Relaxed structures: P63mc CdSe(10-10) on R-3 SbI3(01-12)

4 cells of CdSe(10-10) on 2 of SbI3(01-12), with [1-21-3] along [01-1-1]; the film is strained by +2.5% and −3.3% in the plane and +0.6% along its normal. The learned potential PET-MAD placed the film on the substrate, for up to three pairs of terminations. DFT then relaxed up to 6 Å on each side of the interface, with the rest of the substrate held and the rest of the film rigid, and the same atoms of each slab alone.

The interface (48 Cd, 48 I, 16 Sb and 48 Se atoms), relaxed in r2SCAN+rVV10:
160
Lattice="0 8.1366 0 -14.8629 0 0 0 0 56" pbc="T T F"
I -12.297 1.268 6.577
I -4.866 1.268 6.577
I -13.664 5.223 6.655
I -6.232 5.223 6.655
Sb -14.694 7.597 7.598
Sb -7.263 7.597 7.598
I -8.691 2.467 8.407
I -1.26 2.467 8.407
I -9.856 6.396 8.442
I -2.425 6.396 8.442
Sb -10.973 1.032 9.227
Sb -3.541 1.032 9.227
I -12.355 3.516 10.211
I -4.923 3.516 10.211
I -13.69 7.474 10.198
I -6.258 7.474 10.198
I -9.944 0.529 12.093
I -2.512 0.529 12.093
I -8.668 4.684 12.062
I -1.237 4.684 12.062
Sb -11.147 3.129 12.977
Sb -3.716 3.129 12.977
I -12.423 5.783 13.833
I -4.992 5.783 13.833
I -13.587 1.659 13.913
I -6.156 1.659 13.913
Sb -7.431 4.312 14.768
Sb 0 4.312 14.768
I -9.911 2.758 15.684
I -2.479 2.758 15.684
I -8.635 6.912 15.653
I -1.203 6.912 15.653
I -12.384 8.077 17.53
I -4.952 8.077 17.53
I -13.66 3.923 17.561
I -6.228 3.923 17.561
Sb -7.431 6.523 18.446
Sb 0 6.523 18.446
I -8.707 1.04 19.301
I -1.276 1.04 19.301
I -9.871 5.052 19.381
I -2.44 5.052 19.381
Sb -11.147 7.706 20.237
Sb -3.716 7.706 20.237
I -12.351 2.169 21.121
I -4.919 2.169 21.121
I -13.626 6.151 21.152
I -6.195 6.151 21.152
I -9.858 7.34 22.944
I -2.622 7.284 23.017
I -1.069 3.275 23.068
I -8.533 3.281 23.226
Sb -11.083 1.79 23.828
Sb -3.905 1.638 24.042
I -13.48 0.162 24.664
I -12.379 4.394 24.781
I -6.102 0.292 25.111
I -4.977 4.334 25.5
Sb -14.801 2.774 25.564
I -2.188 0.902 26.286
Sb -7.639 3.386 26.275
I -8.664 5.958 26.306
I -10.174 1.477 26.795
I -1.345 5.092 26.795
Se -11.569 5.743 28.812
Se -4.114 1.755 28.98
Se -0.236 7.957 28.987
Se -7.669 3.705 29.091
Cd -2.66 3.873 29.177
Cd -10.252 7.866 29.331
Cd -6.393 5.903 29.611
Cd -13.848 1.845 29.839
Cd -2.499 0.167 30.273
Cd -10.09 4.201 30.257
Se -3.911 5.938 30.316
Cd -13.683 6.176 30.294
Se -7.789 7.942 30.368
Se -11.351 1.83 30.502
Cd -6.17 1.974 30.488
Se -0.33 3.946 30.488
Se -2.136 0.806 32.841
Se -9.561 4.88 32.793
Cd -4.374 5.177 32.819
Se -13.278 6.912 32.84
Se -5.822 2.923 32.904
Cd -0.741 3.051 32.933
Cd -8.161 7.132 32.892
Cd -11.876 1.001 32.96
Cd -4.418 1.058 34.137
Cd -8.134 3.093 34.137
Cd -11.85 5.127 34.137
Cd -0.703 7.161 34.137
Se -9.551 0.843 34.155
Se -13.267 2.877 34.155
Se -2.12 4.911 34.155
Se -5.836 6.945 34.155
Cd -9.997 0.045 36.64
Se -3.973 1.857 36.622
Cd -13.713 2.079 36.64
Se -7.689 3.891 36.622
Cd -2.566 4.113 36.64
Se -11.404 5.925 36.622
Cd -6.281 6.147 36.64
Se -0.257 7.96 36.622
Cd -2.561 0.041 37.909
Se -11.409 1.86 37.927
Cd -6.276 2.075 37.909
Se -0.262 3.894 37.927
Cd -9.992 4.11 37.909
Se -3.978 5.928 37.927
Cd -13.708 6.144 37.909
Se -7.694 7.963 37.927
Se -2.115 0.84 40.394
Cd -11.855 1.062 40.412
Se -5.831 2.874 40.394
Cd -0.708 3.096 40.412
Se -9.546 4.909 40.394
Cd -4.423 5.13 40.412
Se -13.262 6.943 40.394
Cd -8.139 7.164 40.412
Se -9.551 0.843 41.698
Cd -4.418 1.058 41.681
Se -13.267 2.877 41.698
Cd -8.134 3.093 41.681
Se -2.12 4.911 41.698
Cd -11.85 5.127 41.681
Se -5.836 6.945 41.698
Cd -0.703 7.161 41.681
Cd -9.997 0.045 44.183
Se -3.973 1.857 44.165
Cd -13.713 2.079 44.183
Se -7.689 3.891 44.165
Cd -2.566 4.113 44.183
Se -11.404 5.925 44.165
Cd -6.281 6.147 44.183
Se -0.257 7.96 44.165
Cd -2.579 0 45.395
Cd -6.294 2.034 45.395
Cd -10.01 4.069 45.395
Cd -13.726 6.103 45.395
Se -11.43 1.827 45.5
Se -0.283 3.861 45.5
Se -3.998 5.895 45.5
Se -7.714 7.929 45.5
Se -2.154 0.787 47.9
Se -5.869 2.821 47.9
Se -9.585 4.855 47.9
Se -13.301 6.889 47.9
Cd -11.818 1.044 48.039
Cd -0.671 3.079 48.039
Cd -4.387 5.113 48.039
Cd -8.103 7.147 48.039
Cd -4.672 0.603 48.561
Cd -8.388 2.637 48.561
Cd -12.103 4.671 48.561
Cd -0.956 6.705 48.561
Se -9.636 0.621 49.423
Se -13.352 2.655 49.423
Se -2.205 4.689 49.423
Se -5.92 6.723 49.423

The strained slab of P63mc CdSe(10-10) alone (48 Cd and 48 Se atoms), relaxed in r2SCAN+rVV10:
96
Lattice="0 8.1366 0 -14.8629 0 0 0 0 33.6" pbc="T T F"
Se -4.061 1.647 6.54
Se -7.777 3.681 6.538
Se -11.492 5.716 6.539
Se -0.346 7.748 6.539
Cd -13.96 1.626 7.4
Cd -2.816 3.661 7.404
Cd -6.529 5.694 7.403
Cd -10.245 7.73 7.403
Cd -2.53 0.031 7.919
Cd -6.249 2.062 7.918
Cd -9.962 4.099 7.919
Cd -13.679 6.13 7.918
Se -11.444 1.807 8.063
Se -0.299 3.839 8.062
Se -4.014 5.875 8.064
Se -7.73 7.907 8.062
Se -2.137 0.806 10.461
Se -5.854 2.84 10.46
Se -9.569 4.874 10.461
Se -13.285 6.909 10.461
Cd -11.875 1.018 10.567
Cd -0.727 3.052 10.566
Cd -4.443 5.086 10.566
Cd -8.159 7.119 10.568
Se -9.551 0.843 11.794
Cd -4.418 1.058 11.776
Se -13.267 2.877 11.794
Cd -8.134 3.093 11.776
Se -2.12 4.911 11.794
Cd -11.85 5.127 11.776
Se -5.836 6.945 11.794
Cd -0.703 7.161 11.776
Cd -9.997 0.045 14.279
Se -3.973 1.857 14.261
Cd -13.713 2.079 14.279
Se -7.689 3.891 14.261
Cd -2.566 4.113 14.279
Se -11.404 5.925 14.261
Cd -6.281 6.147 14.279
Se -0.257 7.96 14.261
Cd -2.561 0.041 15.548
Cd -6.276 2.075 15.548
Cd -9.992 4.11 15.548
Cd -13.708 6.144 15.548
Se -11.409 1.86 15.565
Se -0.262 3.894 15.565
Se -3.978 5.928 15.565
Se -7.694 7.963 15.565
Se -2.115 0.84 18.032
Se -5.831 2.874 18.032
Se -9.546 4.909 18.032
Se -13.262 6.943 18.032
Cd -11.855 1.062 18.05
Cd -0.708 3.096 18.05
Cd -4.423 5.13 18.05
Cd -8.139 7.164 18.05
Se -9.551 0.843 19.337
Cd -4.418 1.058 19.319
Se -13.267 2.877 19.337
Cd -8.134 3.093 19.319
Se -2.12 4.911 19.337
Cd -11.85 5.127 19.319
Se -5.836 6.945 19.337
Cd -0.703 7.161 19.319
Cd -9.997 0.045 21.822
Se -3.973 1.857 21.804
Cd -13.713 2.079 21.822
Se -7.689 3.891 21.804
Cd -2.566 4.113 21.822
Se -11.404 5.925 21.804
Cd -6.281 6.147 21.822
Se -0.257 7.96 21.804
Cd -2.579 0 23.033
Cd -6.294 2.034 23.033
Cd -10.01 4.069 23.033
Cd -13.726 6.103 23.033
Se -11.43 1.827 23.139
Se -0.283 3.861 23.139
Se -3.998 5.895 23.139
Se -7.714 7.929 23.139
Se -2.154 0.787 25.539
Se -5.869 2.821 25.539
Se -9.585 4.855 25.539
Se -13.301 6.889 25.539
Cd -11.818 1.044 25.677
Cd -0.671 3.079 25.677
Cd -4.387 5.113 25.677
Cd -8.103 7.147 25.677
Cd -4.672 0.603 26.2
Cd -8.388 2.637 26.2
Cd -12.103 4.671 26.2
Cd -0.956 6.705 26.2
Se -9.636 0.621 27.062
Se -13.352 2.655 27.062
Se -2.205 4.689 27.062
Se -5.92 6.723 27.062
